Relaxed point defects in La2Ir2O7 (Fd-3m)

Each is one defect in a periodic cell, named by the atoms that it adds and removes. Nearby atoms may have rearranged, and its site needn't be the most stable one. Unless it was free, the lattice is the bulk crystal's, which may come from another functional.

One O vacancy (Ir16La16O55, net moment 3.1 μB), relaxed in r2SCAN:
87
Lattice="10.4946 0 0 0 -10.4946 0 0 0 -10.495" pbc="T T T"
Ir 5.252 -10.49 -10.486
Ir 2.619 -2.628 -10.486
O 9.183 -6.559 -9.676
O 3.935 -1.312 -9.661
O 1.312 -9.183 -9.186
O 4.429 -9.166 -9.187
O 8.706 -9.178 -9.178
O 6.564 -7.036 -9.178
O 1.307 -6.082 -9.178
O 3.442 -3.952 -9.187
O 6.559 -3.935 -9.186
O 9.66 -3.94 -9.178
O 1.296 -1.806 -9.187
O 6.575 -0.818 -9.187
O 3.935 -6.559 -8.707
O 9.183 -1.312 -8.707
La 0.006 -7.877 -7.86
Ir 5.247 -7.854 -7.875
Ir 2.624 -5.264 -7.875
La 7.865 -5.241 -7.86
La 5.246 -2.623 -7.88
Ir 10.478 -2.623 -7.875
La 2.625 -0.001 -7.88
Ir 7.888 -0.001 -7.875
O 6.577 -9.165 -7.039
O 1.294 -3.953 -7.039
O 3.932 -8.681 -6.587
O 9.183 -6.559 -6.562
O 3.939 -4.438 -6.587
O 0.81 -1.308 -6.587
O 3.935 -1.312 -6.551
O 7.061 -1.316 -6.587
O 9.184 -9.671 -6.531
O 1.8 -6.561 -6.531
O 6.071 -6.558 -6.531
O 9.181 -3.447 -6.531
O 1.322 -9.193 -6.072
O 6.549 -3.925 -6.072
La 5.289 -10.453 -5.32
La 2.582 -2.666 -5.32
Ir 2.636 -7.894 -5.24
La 7.883 -7.859 -5.23
La 10.482 -5.26 -5.23
Ir 5.235 -5.224 -5.24
Ir 7.848 -2.611 -5.24
Ir 0.023 -0.013 -5.24
O 3.935 -6.559 -4.41
O 9.183 -1.312 -4.41
O 3.52 -9.301 -3.989
O 4.351 -3.817 -3.989
O 6.441 -1.727 -3.989
O 1.43 -0.897 -3.989
O 6.571 -9.171 -3.935
O 9.698 -9.195 -3.917
O 1.324 -7.074 -3.917
O 6.547 -6.044 -3.917
O 1.3 -3.947 -3.935
O 8.668 -3.924 -3.917
O 9.183 -6.559 -3.432
Ir 5.12 -2.496 -2.656
Ir 2.751 -0.128 -2.656
Ir 0.011 -7.882 -2.62
La 5.222 -7.899 -2.633
La 2.649 -5.219 -2.633
Ir 7.86 -5.237 -2.62
La 0.028 -2.598 -2.633
La 7.843 -0.025 -2.633
O 1.3 -9.171 -1.81
O 6.571 -3.947 -1.81
O 3.929 -9.717 -1.303
O 9.175 -8.7 -1.323
O 0.829 -6.551 -1.323
O 3.935 -6.559 -1.323
O 7.042 -6.567 -1.323
O 9.191 -4.419 -1.323
O 3.942 -3.401 -1.303
O 1.846 -1.306 -1.303
O 6.025 -1.318 -1.303
O 9.183 -1.312 -1.323
O 6.557 -9.185 -0.828
O 1.314 -3.934 -0.828
La 10.493 -10.475 -0.024
La 2.604 -7.87 -0.024
Ir 7.873 -7.869 0
La 5.267 -5.249 -0.024
Ir 10.492 -5.25 0
La 7.872 -2.644 -0.024
